Relaxed structures: F-43m InP(110) on Fm-3m RbH(100)

3 cells of InP(110) on 4 of RbH(100), with [001] along [001]; the film is strained by +1.3% and −4.5% in the plane and +0.7% along its normal. The learned potential PET-MAD placed the film on the substrate, for up to three pairs of terminations. DFT then relaxed up to 6 Å on each side of the interface, with the rest of the substrate held and the rest of the film rigid, and the same atoms of each slab alone.

The interface (28 H, 33 In, 33 P and 28 Rb atoms), relaxed in r2SCAN+rVV10:
122
Lattice="4.2148 4.2148 0 -8.4297 8.4297 0 0 0 56" pbc="T T F"
H 2.102 2.103 6.842
Rb -0.001 4.213 6.768
Rb 4.214 4.214 6.768
H -2.113 6.318 6.842
H 2.102 6.318 6.842
Rb -4.216 8.428 6.768
Rb -0.001 8.428 6.768
H -2.113 10.533 6.842
H -0.002 0.002 9.733
Rb -2.098 2.116 9.748
Rb 2.117 2.116 9.748
H -4.217 4.217 9.733
H -0.002 4.217 9.733
Rb -6.313 6.331 9.748
Rb -2.098 6.331 9.748
H -4.217 8.431 9.733
Rb 0 0 12.728
H -2.107 2.107 12.728
H 2.107 2.107 12.728
Rb -4.215 4.215 12.728
Rb 0 4.215 12.728
H -6.322 6.322 12.728
H -2.107 6.322 12.728
Rb -4.215 8.43 12.728
H 0 0 15.708
Rb -2.107 2.107 15.708
Rb 2.107 2.107 15.708
H -4.215 4.215 15.708
H 0 4.215 15.708
Rb -6.322 6.322 15.708
Rb -2.107 6.322 15.708
H -4.215 8.43 15.708
Rb 0 0 18.688
H -2.107 2.107 18.688
H 2.107 2.107 18.688
Rb -4.215 4.215 18.688
Rb 0 4.215 18.688
H -6.322 6.322 18.688
H -2.107 6.322 18.688
Rb -4.215 8.43 18.688
Rb -2.115 6.307 21.635
Rb 2.117 6.282 21.58
H -0.001 8.413 21.632
H -8.365 8.481 21.585
Rb -2.134 10.535 21.581
H -0.002 4.186 21.728
H -4.236 8.42 21.727
Rb -6.27 10.58 21.8
H -2.145 6.292 24.327
H 2.382 2.385 24.614
Rb -0.165 4.196 24.801
Rb -4.241 8.267 24.805
Rb -0.054 8.379 25.465
Rb 0.127 0.129 26.084
H 0.804 6.06 26.645
H -2.374 9.243 26.645
P -2.587 5.852 27.81
P 0.08 2.974 27.909
P -5.463 8.521 27.911
In -0.105 5.506 28.158
In -2.93 8.335 28.158
In 2.376 2.387 28.594
In -3.49 4.95 30.003
In -0.834 2.083 30.118
P 3.768 3.779 30.144
In -6.357 7.607 30.118
P 0.91 6.631 30.168
P -1.809 9.352 30.169
P 0.239 3.068 32.217
In -0.082 5.578 32.248
P -2.577 5.865 32.215
In -2.865 8.36 32.249
P -5.375 8.682 32.217
In 2.737 2.751 32.264
In -0.764 2.06 34.329
P 3.764 3.777 34.329
In -3.574 4.87 34.329
P 0.954 6.587 34.329
In -6.383 7.68 34.329
P -1.856 9.397 34.329
In 2.749 2.763 36.425
P 0.252 3.075 36.425
In -0.061 5.573 36.425
P -2.558 5.885 36.425
In -2.871 8.382 36.425
P -5.368 8.695 36.425
In -0.764 2.06 38.521
P 3.764 3.777 38.521
In -3.574 4.87 38.521
P 0.954 6.587 38.521
In -6.383 7.68 38.521
P -1.856 9.397 38.521
In 2.749 2.763 40.617
P 0.252 3.075 40.617
In -0.061 5.573 40.617
P -2.558 5.885 40.617
In -2.871 8.382 40.617
P -5.368 8.695 40.617
In -0.764 2.06 42.713
P 3.764 3.777 42.713
In -3.574 4.87 42.713
P 0.954 6.587 42.713
In -6.383 7.68 42.713
P -1.856 9.397 42.713
In 2.735 2.744 44.77
P 0.232 3.049 44.833
In -0.075 5.554 44.77
P -2.578 5.859 44.833
In -2.885 8.364 44.77
P -5.388 8.669 44.833
P 3.766 3.765 46.871
P 0.956 6.575 46.871
P -1.854 9.385 46.871
In -0.762 2.047 46.991
In -3.572 4.857 46.991
In -6.381 7.667 46.991
In 2.454 2.456 48.539
In -0.356 5.266 48.539
In -3.166 8.076 48.539
P 0.129 2.939 49.233
P -2.681 5.749 49.233
P -5.491 8.559 49.233

The strained slab of F-43m InP(110) alone (33 In and 33 P atoms), relaxed in r2SCAN+rVV10:
66
Lattice="4.2148 4.2148 0 -8.4297 8.4297 0 0 0 34.56" pbc="T T F"
P 0.113 2.94 6.557
P -2.697 5.75 6.557
P -5.506 8.559 6.557
In 2.444 2.461 7.255
In -0.366 5.271 7.255
In -3.175 8.08 7.255
In -0.764 2.062 8.798
In -3.574 4.872 8.797
In -6.384 7.682 8.797
P 3.76 3.777 8.929
P 0.95 6.586 8.929
P -1.86 9.396 8.929
In 2.728 2.747 11.025
P 0.224 3.053 10.963
In -0.082 5.558 11.025
P -2.586 5.863 10.963
In -2.892 8.367 11.025
P -5.396 8.673 10.963
In -0.769 2.064 13.088
P 3.758 3.781 13.088
In -3.579 4.874 13.088
P 0.949 6.591 13.088
In -6.389 7.684 13.088
P -1.861 9.401 13.088
In 2.743 2.766 15.184
P 0.246 3.079 15.184
In -0.067 5.576 15.184
P -2.564 5.888 15.184
In -2.877 8.386 15.184
P -5.374 8.698 15.184
In -0.769 2.064 17.28
P 3.758 3.781 17.28
In -3.579 4.874 17.28
P 0.949 6.591 17.28
In -6.389 7.684 17.28
P -1.861 9.401 17.28
In 2.743 2.766 19.376
P 0.246 3.079 19.376
In -0.067 5.576 19.376
P -2.564 5.888 19.376
In -2.877 8.386 19.376
P -5.374 8.698 19.376
In -0.769 2.064 21.472
P 3.758 3.781 21.472
In -3.579 4.874 21.472
P 0.949 6.591 21.472
In -6.389 7.684 21.472
P -1.861 9.401 21.472
In 2.73 2.747 23.529
In -0.08 5.557 23.529
In -2.89 8.367 23.529
P 0.226 3.053 23.592
P -2.584 5.863 23.592
P -5.394 8.672 23.592
P 3.76 3.769 25.63
P 0.951 6.579 25.63
P -1.859 9.389 25.63
In -0.767 2.051 25.75
In -3.577 4.861 25.75
In -6.387 7.671 25.75
In 2.449 2.46 27.298
In -0.361 5.27 27.298
In -3.171 8.08 27.298
P 0.123 2.943 27.992
P -2.687 5.753 27.992
P -5.497 8.563 27.992
